Relaxed surfaces of LaNiGa (P21/c)

Miller indices refer to the conventional cell with roughly a = 6.0 Å, b = 6.4 Å, c = 8.0 Å, beta = 125.1°. A slab's termination, or an adsorbate's site, needn't be the most stable one. Unless it was free, the lattice is the bulk crystal's, which may come from another functional.

A (100) slab (12 Ga, 12 La and 12 Ni atoms), relaxed in r2SCAN:
36
Lattice="6.3796 0 0 0 7.9616 0 0 0 28.3516" pbc="T T F"
La 0.937 2.62 7.89
La 2.253 6.601 7.89
Ga 4.153 3.725 8.218
Ga 5.417 7.706 8.218
Ni 3.811 1.396 8.556
Ni 5.758 5.377 8.556
Ni 2.453 3.163 9.834
Ni 0.737 7.144 9.834
Ga 2.369 0.817 10.382
Ga 0.82 4.797 10.382
La 5.464 1.942 10.71
La 4.105 5.922 10.71
La 2.25 3.125 12.735
La 0.939 7.106 12.735
Ga 4.047 0.305 13.054
Ga 5.522 4.286 13.054
Ni 5.718 1.93 13.505
Ni 3.851 5.911 13.505
Ni 0.661 3.696 14.847
Ni 2.528 7.677 14.847
Ga 0.858 1.34 15.297
Ga 2.332 5.321 15.297
La 4.129 2.501 15.617
La 5.44 6.482 15.617
La 0.915 3.685 17.641
La 2.274 7.665 17.641
Ga 5.559 0.829 17.97
Ga 4.01 4.81 17.97
Ni 3.926 2.463 18.517
Ni 5.643 6.444 18.517
Ni 0.621 0.249 19.796
Ni 2.569 4.23 19.796
Ga 2.227 1.901 20.133
Ga 0.963 5.882 20.133
La 5.442 3.006 20.461
La 4.127 6.987 20.461

A (20-1) slab (16 Ga, 16 La and 16 Ni atoms), relaxed in r2SCAN:
48
Lattice="6.3796 0 0 0 13.4197 0 0 0 27.8606" pbc="T T F"
La 1.02 2.226 8.143
Ga 4.064 3.62 8.26
Ni 6.263 4.35 8.639
Ni 3.548 1.568 9.275
Ga 5.273 0.046 9.498
La 4.135 6.678 9.454
Ni 2.246 4.001 9.742
La 2.117 12.239 9.685
Ga 0.949 5.992 9.889
Ga 4.085 9.856 10.735
Ni 5.732 11.522 10.734
La 0.918 8.808 11.029
La 5.445 3.131 11.079
Ni 0.619 0.33 11.184
Ga 2.286 2.026 11.2
Ni 3.839 7.889 12.054
Ga 5.539 6.236 12.283
La 2.343 5.028 12.52
La 4.124 12.886 12.496
Ni 2.538 10.091 12.63
Ga 0.812 11.786 12.62
Ni 5.711 4.247 13.676
Ga 4.059 2.527 13.902
La 5.387 9.222 13.864
La 0.993 1.396 13.996
Ga 2.321 8.09 13.959
Ni 0.668 6.37 14.184
Ni 3.841 0.526 15.231
Ga 5.567 12.251 15.241
La 4.036 5.589 15.341
La 2.256 11.151 15.365
Ga 0.84 4.381 15.577
Ni 2.541 2.728 15.807
Ga 4.094 8.591 16.661
Ni 5.76 10.287 16.676
La 5.462 1.809 16.831
La 0.935 7.486 16.782
Ga 2.294 0.761 17.125
Ni 0.647 12.515 17.126
Ga 5.43 4.625 17.972
Ni 4.134 6.617 18.118
La 4.263 11.798 18.176
La 2.245 3.939 18.406
Ga 1.106 10.571 18.362
Ni 2.831 9.049 18.586
Ni 0.116 6.267 19.221
Ga 2.315 6.997 19.601
La 5.36 8.391 19.718

A (011) slab (12 Ga, 12 La and 12 Ni atoms), relaxed in r2SCAN:
36
Lattice="5.9874 0 0 -1.4234 9.1244 0 0 0 28.8672" pbc="T T F"
La 4.113 7.731 8.133
La 4.037 2.599 8.653
Ni 2.915 4.858 8.884
Ga 1.09 8.89 8.995
Ni 0.638 1.166 9.58
Ga 1.058 3.505 9.633
Ga 4.892 5.353 10.112
Ni -0.772 7.781 10.269
Ga 4.823 0.207 10.828
La 1.757 6.415 10.919
Ni 3.009 3.998 11.196
La 1.991 1.113 11.972
La 5.35 3.146 12.422
La 4.352 6.942 13.142
Ni 4.407 0.121 13.177
Ga 2.492 4.169 13.48
Ni 0.678 5.617 14.136
Ga 1.259 7.915 14.161
Ga 0.164 0.802 14.706
Ni 0.746 3.1 14.732
Ga 4.919 4.549 15.387
La 3.059 1.775 15.725
Ni 3.004 8.597 15.69
La 2.061 5.571 16.445
La -0.568 7.605 16.895
Ni 4.401 4.72 17.672
La -0.334 2.302 17.948
Ga 2.587 8.511 18.039
Ni 2.195 0.936 18.598
Ga 2.519 3.364 18.755
Ga 0.366 5.212 19.234
Ni 0.785 7.552 19.287
Ga -1.09 8.952 19.872
Ni 4.496 3.859 19.983
La 3.374 6.118 20.214
La 3.298 0.987 20.734

A (11-1) slab (12 Ga, 12 La and 12 Ni atoms), relaxed in r2SCAN with the first 12 atoms held:
36
Lattice="6.677 0 0 1.2764 8.6556 0 0 0 27.4792" pbc="T T F"
La 3.754 2.483 12.132
Ga 0.451 2.587 12.186
Ga 2.101 5.32 12.648
La 5.476 5.424 12.703
Ga 6.078 8.393 13.799
La 2.776 8.439 13.907
Ni 5.683 1.98 13.961
Ni 7.523 6.573 14.25
Ni 2.983 5.288 14.896
Ni 3.547 1.225 15.185
La 1.053 3.422 15.239
Ga 4.428 3.467 15.348
La 3.831 7.109 8.003
Ga 7.324 7.44 8.043
Ga 0.855 1.137 8.396
La 4.274 1.463 8.492
La 1.318 4.441 9.457
Ga 4.753 4.421 9.54
Ni 5.697 6.714 9.653
Ni 6.226 2.554 9.94
Ni 1.782 1.367 10.589
Ni 3.507 5.958 10.848
La 7.784 8.085 11.064
Ga 4.467 8.182 11.09
La 5.028 6.401 16.406
Ga 1.725 6.594 16.525
Ga 2.068 0.534 16.842
La 5.443 0.874 17.118
Ga 6.239 3.868 18.193
Ni 1.044 2.068 18.312
Ni 7.092 6.124 18.425
La 2.877 3.927 18.518
Ni 2.967 0.799 18.981
Ni 4.777 5.554 19.083
La 2.463 7.685 19.528
Ga 5.666 7.691 19.517
